Relaxed structures: amorphous In56Sn19Zn19Ga6 oxide

A learned potential made each cell by melting and quenching, and DFT then relaxed it at 0 K.

A cell of the glass, with its volume free (Ga2In22O60Sn8Zn8), relaxed in r2SCAN+rVV10:
100
Lattice="10.8495 0 0 0 10.8495 0 0 0 10.8495" pbc="T T T"
In 0.22 2.728 0.249
O 2.37 10.59 0.311
In 8.539 5.65 0.404
Zn 5.591 4.435 0.51
O 10.122 10.119 0.645
O 5.043 9.112 0.745
In 2.439 5.248 0.923
In 5.929 0.114 0.95
O 6.487 6.385 1.046
In 10.647 8.147 1.102
Zn 8.145 2.622 1.198
O 3.387 7.136 1.44
O 1.374 3.67 1.682
O 9.844 1.883 1.838
O 4.272 4.548 1.855
O 0.829 6.465 1.96
O 7.537 9.99 2.022
Zn 9.248 0.017 2.171
O 8.982 7.311 2.17
O 8.911 4.574 2.256
In 2.528 0.002 2.397
O 4.599 0.62 2.459
O 6.681 2.811 2.496
In 5.025 6.521 2.664
O 0.931 9.32 2.732
Ga 7.706 8.431 2.998
In 2.259 7.599 3.177
In 10.255 5.91 3.407
Zn 1.862 3.526 3.466
In 4.936 2.32 3.56
O 5.942 8.252 3.588
O 3.398 9.312 3.562
O 1.597 1.449 3.676
Sn 7.676 4.045 3.788
Zn 10.431 1.701 3.853
O 6.266 5.449 3.904
O 9.728 10.702 4.082
O 3.42 6.259 4.374
Sn 5.051 9.876 4.531
O 0.691 4.624 4.608
O 8.569 8.299 4.641
O 8.864 2.609 4.702
O 3.382 3.296 4.676
O 0.697 7.397 4.657
Sn 0.326 9.412 4.714
O 8.905 5.288 4.97
O 4.291 0.852 5.062
O 6.83 10.814 5.111
O 6.227 3.144 5.173
In 4.81 4.898 5.373
Sn 2.483 1.504 5.671
Ga 8.472 9.902 5.699
O 1.876 10.349 5.698
In 1.837 5.986 5.966
In 10.179 3.837 6.14
In 7.964 6.817 6.056
Sn 7.397 1.881 6.195
O 0.507 1.978 6.155
O 4.644 9.132 6.369
O 10.244 9.492 6.422
O 6.225 5.884 6.591
O 8.658 0.564 6.849
O 3.58 5.116 7.063
O 7.502 8.769 7.059
O 8.394 3.372 7.301
In 2.7 9.209 7.288
O 0.754 4.73 7.446
O 1.736 7.44 7.46
In 10.584 0.506 7.573
O 3.124 1.964 7.58
O 9.513 6.779 7.565
O 6.177 1.269 7.723
In 5.902 10.01 7.835
In 5.248 5.824 8.348
In 2.558 3.866 8.468
O 1.518 10.691 8.488
Sn 8.64 8.178 8.702
In 0.439 6.404 8.928
O 9.745 9.813 8.927
O 3.985 9.958 8.868
Zn 9.079 3.429 9.049
O 7.207 6.676 9.286
O 10.018 1.705 9.449
In 6.185 2.414 9.441
Sn 3.039 0.875 9.456
O 4.874 4.096 9.452
O 4.528 7.347 9.512
O 7.094 9.401 9.638
O 2.109 5.43 9.781
O 1.994 2.491 9.991
Zn 0.595 9.983 10.056
Zn 8.854 0.154 10.169
O 10.102 4.499 10.261
O 9.617 7.228 10.287
O 1.239 8.114 10.296
O 4.735 1.315 10.422
O 7.382 3.869 10.619
Sn 6.157 7.852 10.556
In 3.215 8.576 10.64
O 7.411 1.207 10.805

A cell of the glass, with its volume free (Ga3In23O60Sn7Zn7), relaxed in r2SCAN+rVV10:
100
Lattice="10.9582 0 0 0 10.9582 0 0 0 10.9582" pbc="T T T"
O 10.862 3.852 0.028
Sn 3.531 5.787 0.007
O 8.11 9.103 0.049
Sn 6.274 8.2 0.083
In 1.715 2.682 0.4
In 2.04 8.666 0.473
O 6.177 0.826 0.65
O 1.716 6.617 0.557
O 4.163 7.719 0.602
O 1.328 0.677 0.728
O 7.963 3.334 0.994
Zn 0.254 5.501 1.067
In 8.078 5.48 1.055
In 9.811 8.812 1.247
O 6.533 6.703 1.452
O 9.739 6.73 1.645
O 3.679 10.546 1.662
O 5.547 3.17 1.933
O 6.078 9.098 2.056
O 3.658 5.346 2.191
O 1.105 9.347 2.296
O 2.399 2.556 2.482
In 5.531 0.213 2.551
Sn 2.042 0.356 2.573
In 4.703 7.262 2.592
O 0.486 4.841 2.932
Sn 7.233 3.235 3.001
O 8.989 9.614 2.958
Sn 4.096 3.545 3.246
O 8.296 4.856 3.212
O 0.341 1.226 3.265
O 7.832 1.469 3.569
Zn 2.068 5.91 3.629
Sn 7.287 8.776 3.707
O 4.565 1.637 3.837
In 9.857 6.126 3.786
O 3.077 7.629 3.938
In 0.853 3.134 4.039
Ga 1.511 8.773 4.039
In 9.908 0.119 4.192
O 5.827 4.243 4.241
O 0.614 7.16 4.416
O 5.707 7.589 4.383
O 2.665 10.444 4.361
O 6.329 10.381 4.355
O 2.727 4.21 4.648
O 8.246 7.268 4.576
O 0.242 9.687 5.168
Ga 7.157 0.956 5.3
In 6.621 5.891 5.294
Zn 3.949 0.742 5.426
O 10.531 2.492 5.55
O 10.158 5.395 5.748
Zn 4.11 7.854 5.669
O 8.619 10.821 5.735
O 7.517 2.634 6.149
O 5.647 0.868 6.384
O 4.718 6.126 6.421
In 9.041 3.891 6.527
Zn 3.444 4.615 6.454
In 10.946 7.239 6.525
In 1.721 10.177 6.601
O 2.476 1.141 6.726
O 1.8 8.151 6.965
O 4.116 9.267 6.981
O 7.481 5.429 7.188
In 0.574 2.057 7.305
O 9.253 8.257 7.289
Ga 9.185 10.079 7.324
O 1.901 3.857 7.451
Zn 6.239 2.402 7.635
O 4.769 3.72 7.731
O 10.856 10.884 7.777
In 5.654 10.298 7.851
O 10.039 3.335 8.325
O 7.691 10.555 8.293
In 5.486 5.661 8.429
O 10.716 6.387 8.471
Zn 3.105 8.28 8.466
In 3.298 2.498 8.625
In 8.616 6.693 8.591
O 4.817 1.033 8.803
In 0.737 4.729 9.003
O 3.631 6.579 9.081
O 1.36 1.835 9.266
O 6.707 7.197 9.307
O 7.258 2.427 9.4
O 2.58 9.781 9.719
In 0.4 0.038 9.905
O 5.564 9.684 9.926
O 8.615 5.125 10.047
Sn 9.07 3.088 10.165
O 2.405 4.31 10.192
In 7.649 0.121 10.307
O 9.518 1.1 10.42
O 5.282 4.868 10.446
In 4.099 0.11 10.594
O 0.083 9.082 10.631
O 3.739 2.189 10.81
In 5.779 2.862 10.861

A cell of the glass, with its volume free (Ga2In22O60Sn8Zn8), relaxed in r2SCAN+rVV10:
100
Lattice="10.8596 0 0 0 10.8596 0 0 0 10.8596" pbc="T T T"
In 8.626 4.714 0.136
Sn 1.373 5.039 0.193
O 7.07 0.789 0.547
O 4.649 7.908 0.642
O 10.406 5.678 0.684
O 7.775 6.554 0.792
O 0.785 0.577 0.865
O 4.527 2.427 0.873
Zn 7.838 9.946 1.137
Sn 10.268 2.101 1.215
O 1.138 3.227 1.226
O 5.293 5.072 1.445
Zn 9.646 7.388 1.464
O 3.836 10.804 1.467
In 2.573 1.694 1.562
O 0.833 8.406 1.581
O 8.846 3.355 1.673
Sn 5.573 0.921 1.88
O 2.109 5.828 1.998
Ga 6.831 5.932 2.188
In 4.03 6.646 2.202
O 9.189 9.266 2.331
In 0.298 10.163 2.656
O 6.534 10.159 2.709
O 9.715 1.027 2.883
Zn 5.058 3.773 3.067
O 5.987 7.247 3.184
Sn 1.137 7.259 3.247
O 3.358 2.698 3.281
O 6.174 2.168 3.358
O 10.031 6.698 3.358
O 1.462 0.86 3.548
Zn 8.017 3.001 3.459
O 7.052 4.732 3.512
O 3.211 7.915 3.696
Zn 2.399 4.293 3.952
In 8.335 10.446 3.972
In 5.209 9.02 4.063
O 4.559 0.196 4.185
O 4.176 5.283 4.187
O 9.612 3.437 4.438
O 0.741 8.908 4.354
O 1.395 5.812 4.676
Sn 2.948 1.302 4.822
In 10.779 1.851 4.853
In 9.996 5.36 4.961
In 6.129 5.982 4.975
O 7.659 1.193 5.228
Ga 5.835 1.205 5.265
O 7.183 9.164 5.255
O 1.747 2.932 5.369
O 10.034 10.771 5.417
In 3.054 6.774 5.676
O 8.158 6.141 5.773
Zn 8.552 7.982 5.776
O 5.004 7.689 5.876
O 4.366 2.247 6.03
O 2.428 0.138 6.45
In 0.753 9.473 6.426
O 6.161 4.587 6.472
O 5.318 0.072 6.754
O 10.728 4.991 6.892
In 8.886 0.8 6.998
O 10.652 2.136 7.092
O 1.833 7.71 7.126
O 9.932 8.137 7.056
Zn 4.616 3.871 7.167
O 3.144 5.158 7.242
In 5.967 9.075 7.313
In 1.539 3.623 7.371
In 7.31 5.565 7.789
Sn 3.895 1.006 7.88
O 7.937 2.367 7.998
O 7.358 7.658 8.144
O 7.633 10.38 8.096
O 10.394 10.417 8.241
In 0.202 6.566 8.256
In 9.7 3.423 8.437
O 2.277 1.963 8.605
O 4.954 2.727 8.718
Sn 8.933 8.975 8.768
In 3.558 6.476 8.903
O 4.667 8.295 8.865
O 8.912 5.282 8.99
O 0.685 4.361 9.221
O 5.615 5.671 9.305
O 4.936 0.2 9.414
In 0.772 0.728 9.433
In 6.76 1.474 9.45
O 2.06 9.93 9.705
O 10.211 7.877 9.792
O 1.748 6.788 9.873
O 9.995 1.991 10.081
In 6.305 7.497 10.217
O 3.269 4.764 10.318
O 6.991 3.484 10.425
O 7.701 8.994 10.409
Sn 5.07 3.956 10.487
Zn 1.05 8.509 10.513
In 3.926 9.631 10.531

A cell of the glass, with its volume free (Ga3In23O60Sn7Zn7), relaxed in r2SCAN+rVV10:
100
Lattice="10.9632 0 0 0 10.9632 0 0 0 10.9632" pbc="T T T"
O 5.072 1.602 0.15
O 3.243 6.549 0.077
Sn 10.094 3.616 0.34
O 8.619 7.922 0.332
O 0.474 2.125 0.377
O 4.012 3.976 0.409
O 6.747 4.268 0.479
O 0.439 7.766 0.597
O 3.17 9.877 0.626
O 9.193 10.693 0.59
O 6.062 9.931 0.69
Sn 4.999 5.605 0.891
In 6.783 2.223 1.236
O 9.587 5.363 1.241
O 1.253 4.536 1.394
O 8.882 2.529 1.549
O 6.391 6.766 1.723
In 9.56 9.007 1.824
In 10.374 0.975 1.862
In 0.659 6.42 2.233
In 7.86 5.119 2.419
Zn 3.301 9.299 2.399
Zn 6.478 10.066 2.59
O 0.16 10.167 2.668
O 6.787 0.943 2.843
Ga 1.669 3.57 2.91
O 6.393 3.57 2.929
O 4.202 5.614 2.949
O 0.406 2.29 3.143
O 2.171 7.806 3.09
O 10.07 7.401 3.17
O 5.021 8.943 3.315
O 8.089 9.319 3.449
O 3.113 2.531 3.511
Zn 5.702 7.12 3.599
O 1.308 5.182 3.89
In 4.663 3.792 3.994
O 8.752 3.965 4.08
O 2.808 10.504 4.089
O 7.432 6.354 4.214
In 7.461 2.182 4.361
Sn 2.799 6.442 4.505
In 0.931 9.399 4.483
Zn 10.389 3.134 4.595
Sn 8.789 7.827 4.644
O 9.38 1.284 4.915
Zn 4.394 9.401 4.995
Sn 2.456 1.284 5.086
O 4.622 6.99 5.366
O 3.379 4.702 5.548
O 10.059 9.188 5.49
O 6.062 3.92 5.643
O 1.056 2.665 5.657
O 1.719 7.745 5.672
In 8.411 10.581 5.734
O 6.649 0.887 5.87
In 8.108 4.914 5.855
O 9.427 6.612 6.16
O 7.376 8.757 6.212
O 1.309 -0.001 6.291
O 3.663 2.101 6.464
Sn 5.024 5.378 6.65
O 4.252 9.744 6.749
In 10.518 1.441 6.816
O 9.338 3.518 6.788
Zn 5.515 1.82 7.215
In 2.204 3.717 7.186
O 6.81 5.909 7.346
In 0.559 7.245 7.286
O 0.715 5.195 7.463
Zn 2.561 10.066 7.61
O 9.146 0.161 7.67
In 6.089 9.819 7.667
In 8.31 7.497 7.755
O 3.628 5.513 8.052
O 0.46 2.586 8.278
Ga 10.227 4.187 8.314
O 5.667 3.454 8.526
O 2.123 8.257 8.587
O 10.215 8.098 8.683
O 5.768 0.555 8.759
O 8.879 5.77 8.87
O 7.593 9.021 8.994
In 3.902 7.218 9.148
O 3.022 0.155 9.229
O 2.804 3.095 9.254
In 7.212 4.613 9.386
O 4.996 8.908 9.385
In 9.355 10.148 9.504
O 8.99 3.336 9.647
In 1.442 1.41 9.675
O 0.415 10.561 9.69
Ga 4.562 2.915 9.905
O 0.204 4.895 10
O 5.802 6.333 10.017
In 10.002 6.713 10.383
Sn 4.681 10.709 10.37
In 2.22 4.75 10.523
In 1.613 9.101 10.477
In 6.659 8.155 10.794

A cell of the glass, with its volume free (Ga2In22O60Sn8Zn8), relaxed in r2SCAN+rVV10:
100
Lattice="10.8586 0 0 0 10.8586 0 0 0 10.8586" pbc="T T T"
O 2.937 4.855 0.08
In 7.754 3.167 0.157
In 4.931 5.669 0.216
O 1.386 7.26 0.545
O 8.747 10.18 0.478
In 1.882 9.36 0.61
In 10.584 1.008 0.695
In 10.314 5.921 0.775
O 6.008 4.091 0.915
Sn 8.071 8.421 0.948
O 0.981 2.652 1.082
O 4.161 1.402 1.243
O 3.911 8.923 1.202
O 8.92 4.404 1.454
O 7.03 1.821 1.622
O 1.288 10.821 2.008
Zn 2.33 1.728 2.107
O 4.408 6.037 2.212
Sn 5.353 2.819 2.336
In 2.401 6.242 2.31
O 7.4 7.098 2.251
In 4.843 10.448 2.289
O 9.73 8.392 2.393
O 0.435 5.381 2.529
O 6.813 9.827 2.465
O 9.818 1.335 2.63
Zn 7.564 5.279 2.718
In 9.989 3.581 3.115
O 3.481 2.916 3.224
O 1.669 8.074 3.197
In 10.46 10.196 3.215
In 7.751 0.922 3.364
O 6.175 4.273 3.612
In 10.637 7.095 3.802
O 5.637 1.414 3.894
In 7.308 8.426 3.939
O 3.468 10.719 3.905
O 9.123 5.429 4.05
O 8.43 2.74 4.318
In 4.658 5.534 4.362
O 2.635 5.659 4.38
Ga 2.386 9.29 4.41
O 8.678 10.247 4.486
O 5.67 7.36 4.635
Sn 3.773 1.833 4.949
O 0.71 9.898 4.904
O 8.791 7.795 5.35
Zn 6.737 3.63 5.364
O 1.886 2.175 5.597
O 0.205 6.574 5.741
O 6.458 9.662 5.725
Zn 0.662 0.709 5.788
O 4.608 3.574 5.824
O 3.042 8.485 5.994
Zn 8.997 2.322 6.137
Sn 9.152 5.801 6.07
In 2.185 6.442 6.233
O 9.968 3.95 6.526
Sn 5.404 7.973 6.53
O 7.34 5.079 6.636
O 4.373 6.232 6.64
Sn 8.486 9.5 6.556
O 9.74 0.671 6.653
O 4.041 0.844 6.712
O 7.073 2.263 6.722
In 5.991 0.49 6.949
O 1.477 0.178 7.529
O 7.17 7.832 7.499
Zn 2.234 2.013 7.588
In 4.202 4.405 7.745
In 2.663 9.481 7.871
O 2.238 5.187 7.959
O 9.533 6.304 8.041
O 9.858 9.29 7.996
O 7.533 10.582 8.028
O 4.768 9.143 8.069
Zn 6.934 3.48 8.221
In 10.26 4.088 8.541
In 10.564 0.455 8.601
O 1.336 7.807 8.613
O 0.676 2.461 8.822
In 7.437 6.292 8.819
Ga 10.321 7.784 8.852
O 3.428 2.717 8.989
O 5.725 4.988 9.064
O 8.324 4.353 9.386
O 6.361 2.046 9.541
Sn 2.093 6.247 9.719
O 3.929 7.093 9.801
O 3.214 10.213 9.839
In 7.593 0.334 9.986
In 4.446 1.227 10.027
O 0.417 5.082 10.029
O 9.21 1.725 10.082
Sn 4.833 8.832 10.165
Zn 1.826 3.313 10.317
O 0.429 10.356 10.299
O 9.313 7.356 10.474
O 6.535 7.64 10.508
O 5.777 10.49 10.679

A cell of the glass, with its volume free (Ga2In22O60Sn8Zn8), relaxed in r2SCAN+rVV10:
100
Lattice="10.8071 0 0 0 10.8071 0 0 0 10.8071" pbc="T T T"
O 2.266 9.908 0.014
O 4.863 0.911 0.278
In 0.333 2.352 0.331
O 10.282 0.256 0.482
O 0.591 4.434 0.61
In 2.548 5.311 0.746
O 4.344 6.495 0.844
O 7.176 6.726 0.801
In 3.509 8.425 0.783
O 4.119 3.782 0.945
O 7.18 2.999 1
In 8.116 4.846 1.051
In 7.785 8.719 1.299
O 5.604 8.907 1.28
O 2.177 1.809 1.439
Zn 10.633 7.383 1.461
O 1.779 7.302 1.761
Zn 1.853 10.758 1.799
O 7.532 0.229 1.876
Sn 5.346 10.771 2.026
O 9.877 2.381 2.19
O 9.645 5.709 2.216
O 9.68 8.958 2.313
Sn 9.599 0.321 2.429
In 5.716 6.74 2.495
O 3.483 9.913 2.46
Sn 3.443 2.898 2.632
Zn 7.218 2.147 2.698
O 2.136 4.883 2.769
O 5.134 1.781 2.884
In 0.14 4.051 2.963
O 6.853 5.03 2.983
O 7.395 7.822 3.339
O 0.612 10.776 3.281
O 4.121 7.274 3.685
Sn 2.152 6.636 3.785
O 5.616 10.028 3.943
O 1.842 2.786 3.956
In 8.605 6.159 4.025
O 4.296 4.112 4.123
O 8.871 0.091 4.334
O 7.589 2.785 4.432
O 10.673 6.854 4.4
In 10.703 8.958 4.402
Sn 3.851 9.205 4.437
O 1.953 8.482 4.485
Sn 6.174 4.156 4.777
O 9.857 4.372 4.83
In 7.352 9.393 4.757
In 1.37 1.105 4.999
O 3.177 0.106 5.298
Zn 2.831 3.858 5.442
O 2.033 5.626 5.529
O 7.051 5.843 5.499
Ga 8.866 2.925 5.823
O 9.042 8.761 5.803
O 0.519 10.224 6.041
O 10.443 1.855 6.06
In 0.075 5.679 6.279
O 5.597 3.117 6.43
O 4.099 8.487 6.381
Sn 9.371 10.701 6.495
O 6.79 10.094 6.707
O 2.358 2.576 6.78
O 8.148 1.432 6.891
In 2.565 9.901 7.049
O 8.343 4.087 7.179
Zn 7.925 5.97 7.273
In 6.042 1.245 7.381
O 4.012 5.518 7.699
O 9.738 6.681 7.757
In 5.571 8.905 7.845
In 0.557 2.157 7.941
Zn 5.528 4.276 7.903
O 0.589 4.392 7.901
O 1.746 8.226 8.058
O 4.454 10.755 8.159
Ga 3.078 7.003 8.331
O 6.955 7.316 8.345
In 2.716 3.994 8.415
O 9.638 10.03 8.418
O 1.529 0.237 8.477
Zn 8.781 8.174 8.846
O 4.407 2.691 8.947
Zn 8.333 3.353 8.94
O 6.986 1.817 9.311
O 9.828 2.115 9.401
O 4.349 7.968 9.372
In 10.725 5.673 9.518
In 0.628 9.392 9.527
O 2.143 5.876 9.582
In 3.227 0.888 9.691
O 1.834 2.538 9.66
O 6.176 4.582 9.672
In 8.562 0.452 9.885
O 8.899 4.876 9.987
In 5.845 6.592 10.023
O 7.77 9.362 10.153
O 10.393 7.703 10.324
Sn 5.587 2.802 10.606
